Relaxed structures: Fm-3m VN(100) on Pm-3m RbCaF3(100)

5 cells of VN(100) on 2 of RbCaF3(100), with [031] along [011]; the film is strained by −3.2% and −3.2% in the plane and +2.1% along its normal. The learned potential PET-MAD placed the film on the substrate, for up to three pairs of terminations. DFT then relaxed up to 6 Å on each side of the interface, with the rest of the substrate held and the rest of the film rigid, and the same atoms of each slab alone.

The interface (10 Ca, 30 F, 30 N, 10 Rb and 30 V atoms), relaxed in r2SCAN+rVV10:
110
Lattice="4.4376 4.4376 0 -4.4376 4.4376 0 0 0 48" pbc="T T F"
F -2.22 2.223 7.447
F 2.217 2.223 7.447
Rb -0.002 4.436 7.666
Rb 4.436 4.436 7.666
Ca 2.214 2.217 9.65
Ca 2.214 6.655 9.65
F -0.004 2.214 9.683
F -2.224 4.437 9.687
F 2.213 4.437 9.687
F -0.004 6.652 9.683
F -2.218 2.222 11.882
F 2.219 2.222 11.882
Rb -0.006 4.434 11.913
Rb 4.432 4.434 11.913
Ca -2.219 2.219 14.097
F 0 2.219 14.097
Ca 2.219 2.219 14.097
F -2.219 4.438 14.097
F 2.219 4.438 14.097
F 0 6.657 14.097
Rb 0 0 16.316
F -2.219 2.219 16.316
F 2.219 2.219 16.316
Rb 0 4.438 16.316
Ca -2.219 2.219 18.535
F 0 2.219 18.535
Ca 2.219 2.219 18.535
F -2.219 4.438 18.535
F 2.219 4.438 18.535
F 0 6.657 18.535
Rb 0 0 20.754
F -2.219 2.219 20.754
F 2.219 2.219 20.754
Rb 0 4.438 20.754
Ca -2.219 2.219 22.973
F 0 2.219 22.973
Ca 2.219 2.219 22.973
F -2.219 4.438 22.973
F 2.219 4.438 22.973
F 0 6.657 22.973
Rb 0.014 0.033 25.133
Rb 0.065 4.473 25.11
F -2.056 6.372 25.201
F 1.953 6.815 25.181
F -0.068 2.437 26.941
F 2.381 4.365 26.952
Ca 2.132 2.144 27.349
Ca 2.179 6.6 27.347
F -2.933 4.362 27.734
F -0.004 6.12 27.779
N -2.295 2.538 29.841
N 1.209 4.359 29.825
N -0.624 7.843 29.823
N 0.316 1.681 29.877
V -3.301 4.29 30.047
N -1.515 5.231 29.966
V 0.28 6.102 30.04
V 2.048 2.623 30.25
V -0.506 3.489 30.174
V 3.01 5.151 30.166
V -2.427 2.581 31.889
V -0.522 7.912 31.937
V 0.31 1.65 31.98
V 1.14 4.329 31.966
V -1.42 5.183 31.969
N -3.222 4.359 32.109
N 2.938 5.225 32.104
N 0.297 6.113 32.109
N 2.109 2.562 32.161
N -0.606 3.396 32.152
N -0.578 7.897 34.147
N 0.314 1.655 34.167
N -2.365 2.547 34.155
N 1.174 4.334 34.153
N -1.466 5.218 34.183
V 2.092 2.572 34.396
V -0.593 3.411 34.402
V -3.223 4.316 34.407
V 2.954 5.224 34.396
V 0.294 6.124 34.404
V 0.306 1.665 36.344
V -2.356 2.553 36.344
N 2.081 2.553 36.344
N -0.581 3.44 36.344
N -3.244 4.328 36.344
V 1.194 4.328 36.344
V -1.469 5.215 36.344
N 2.969 5.215 36.344
N 0.306 6.103 36.344
V -0.581 7.878 36.344
N 0.308 1.662 38.398
N -2.355 2.549 38.398
N 1.195 4.324 38.398
N -1.467 5.212 38.398
N -0.58 7.875 38.398
V 2.081 2.55 38.571
V -0.582 3.438 38.571
V -3.244 4.325 38.571
V 2.969 5.212 38.571
V 0.306 6.1 38.571
V 0.304 1.662 40.372
V -2.358 2.55 40.372
V 1.192 4.325 40.372
V -1.471 5.212 40.372
V -0.583 7.875 40.372
N 2.083 2.551 40.654
N -0.58 3.438 40.654
N -3.242 4.326 40.654
N 2.97 5.213 40.654
N 0.308 6.101 40.654

The strained slab of Fm-3m VN(100) alone (30 N and 30 V atoms), relaxed in r2SCAN+rVV10:
60
Lattice="4.4376 4.4376 0 -4.4376 4.4376 0 0 0 24" pbc="T T F"
N 1.357 4.238 6.543
N -0.419 7.776 6.545
N 0.469 1.57 6.552
N -2.188 2.458 6.56
N -1.312 5.12 6.563
V 2.24 2.465 6.856
V -0.411 3.349 6.862
V -3.089 4.226 6.862
V 3.138 5.114 6.858
V 0.473 6.005 6.861
V 0.465 1.568 8.671
V -2.205 2.464 8.672
V 1.345 4.23 8.669
V -1.299 5.116 8.673
V -0.415 7.793 8.669
N 2.247 2.458 8.825
N -0.422 3.338 8.838
N -3.079 4.24 8.84
N 3.123 5.122 8.83
N 0.466 6.011 8.837
N 0.47 1.57 10.862
N -2.192 2.457 10.862
N 1.36 4.231 10.855
N -1.303 5.12 10.863
N -0.417 7.783 10.857
V 2.248 2.456 11.1
V -0.416 3.348 11.104
V -3.079 4.229 11.101
V 3.131 5.117 11.102
V 0.475 6.006 11.104
V 0.478 1.571 13.041
V -2.185 2.458 13.041
N 2.253 2.458 13.041
N -0.41 3.346 13.041
N -3.072 4.233 13.041
V 1.365 4.233 13.041
V -1.297 5.121 13.041
N 3.14 5.121 13.041
N 0.478 6.008 13.041
V -0.41 7.783 13.041
N 0.479 1.567 15.096
N -2.183 2.455 15.096
N 1.367 4.23 15.096
N -1.296 5.117 15.096
N -0.408 7.78 15.096
V 2.253 2.455 15.268
V -0.41 3.343 15.268
V -3.073 4.23 15.268
V 3.14 5.118 15.268
V 0.477 6.005 15.268
V 0.476 1.567 17.07
V -2.187 2.455 17.07
V 1.363 4.23 17.07
V -1.299 5.118 17.07
V -0.412 7.78 17.07
N 2.254 2.456 17.352
N -0.408 3.344 17.352
N -3.071 4.231 17.352
N 3.142 5.119 17.352
N 0.479 6.006 17.352

The interface (10 Ca, 30 F, 30 N, 10 Rb and 30 V atoms), relaxed in r2SCAN+rVV10:
110
Lattice="4.4376 4.4376 0 -4.4376 4.4376 0 0 0 46.08" pbc="T T F"
F -0.003 2.216 6.663
Ca 2.216 2.218 6.667
F -2.227 4.437 6.658
F 2.211 4.437 6.658
F -0.003 6.654 6.663
Ca 2.216 6.655 6.667
F -2.218 2.219 8.826
Rb -0.003 4.438 8.805
Rb 4.434 4.438 8.805
F -2.218 6.656 8.826
Ca -2.219 2.219 11.048
F 0 2.219 11.048
Ca 2.219 2.219 11.048
F -2.219 4.438 11.048
F 2.219 4.438 11.048
F 0 6.657 11.048
Rb 0 0 13.267
F -2.219 2.219 13.267
F 2.219 2.219 13.267
Rb 0 4.438 13.267
Ca -2.219 2.219 15.486
F 0 2.219 15.486
Ca 2.219 2.219 15.486
F -2.219 4.438 15.486
F 2.219 4.438 15.486
F 0 6.657 15.486
Rb 0 0 17.704
F -2.219 2.219 17.704
F 2.219 2.219 17.704
Rb 0 4.438 17.704
Ca -2.219 2.219 19.923
F 0 2.219 19.923
Ca 2.219 2.219 19.923
F -2.219 4.438 19.923
F 2.219 4.438 19.923
F 0 6.657 19.923
Rb 0.004 0.028 22.069
F 2.078 2.18 22.134
F -2.08 2.256 22.134
Rb -0.005 4.409 22.068
F -0.001 6.655 23.995
F 2.217 4.437 24.187
F -2.222 4.437 24.32
Ca 2.194 6.644 24.354
Ca -2.198 6.667 24.353
F -0.002 2.219 24.454
Rb -0.018 4.517 26.108
Rb 0.011 8.797 26.11
F 1.704 6.506 26.539
F -1.704 6.802 26.537
N 1.295 1.708 28.791
N -1.29 2.725 28.79
N 2.221 4.436 28.831
N -0.396 5.31 28.885
N 0.401 7.999 28.884
V 1.421 6.287 29.044
V -1.416 7.022 29.046
V -2.216 4.435 29.147
V -0.482 0.949 29.16
V 0.487 3.484 29.16
V 1.385 1.807 30.931
V -1.38 2.628 30.93
V 2.221 4.436 30.919
V -0.478 5.381 30.901
V 0.482 7.928 30.902
N -0.408 0.88 31.09
N 0.413 3.555 31.09
N -2.217 4.436 31.112
N 1.321 6.17 31.094
N -1.316 7.14 31.095
N 1.339 1.783 33.12
N -1.333 2.649 33.118
N 2.221 4.436 33.135
N -0.448 5.33 33.142
N 0.455 7.982 33.141
V -0.421 0.875 33.372
V 0.427 3.554 33.37
V -2.211 4.434 33.373
V 1.331 6.194 33.379
V -1.321 7.116 33.38
N -0.44 0.886 35.316
V 1.335 1.774 35.316
V -1.328 2.661 35.316
N 0.447 3.549 35.316
N -2.215 4.436 35.316
V 2.222 4.436 35.316
V -0.44 5.324 35.316
N 1.335 6.211 35.316
N -1.328 7.099 35.316
V 0.447 7.987 35.316
N 1.336 1.77 37.37
N -1.326 2.658 37.37
N 2.224 4.433 37.37
N -0.439 5.321 37.37
N 0.449 7.983 37.37
V -0.44 0.883 37.542
V 0.447 3.546 37.542
V -2.215 4.434 37.542
V 1.335 6.208 37.542
V -1.328 7.096 37.542
V 1.333 1.771 39.344
V -1.33 2.658 39.344
V 2.22 4.433 39.344
V -0.442 5.321 39.344
V 0.445 7.984 39.344
N -0.438 0.884 39.626
N 0.449 3.547 39.626
N -2.214 4.434 39.626
N 1.336 6.209 39.626
N -1.326 7.097 39.626
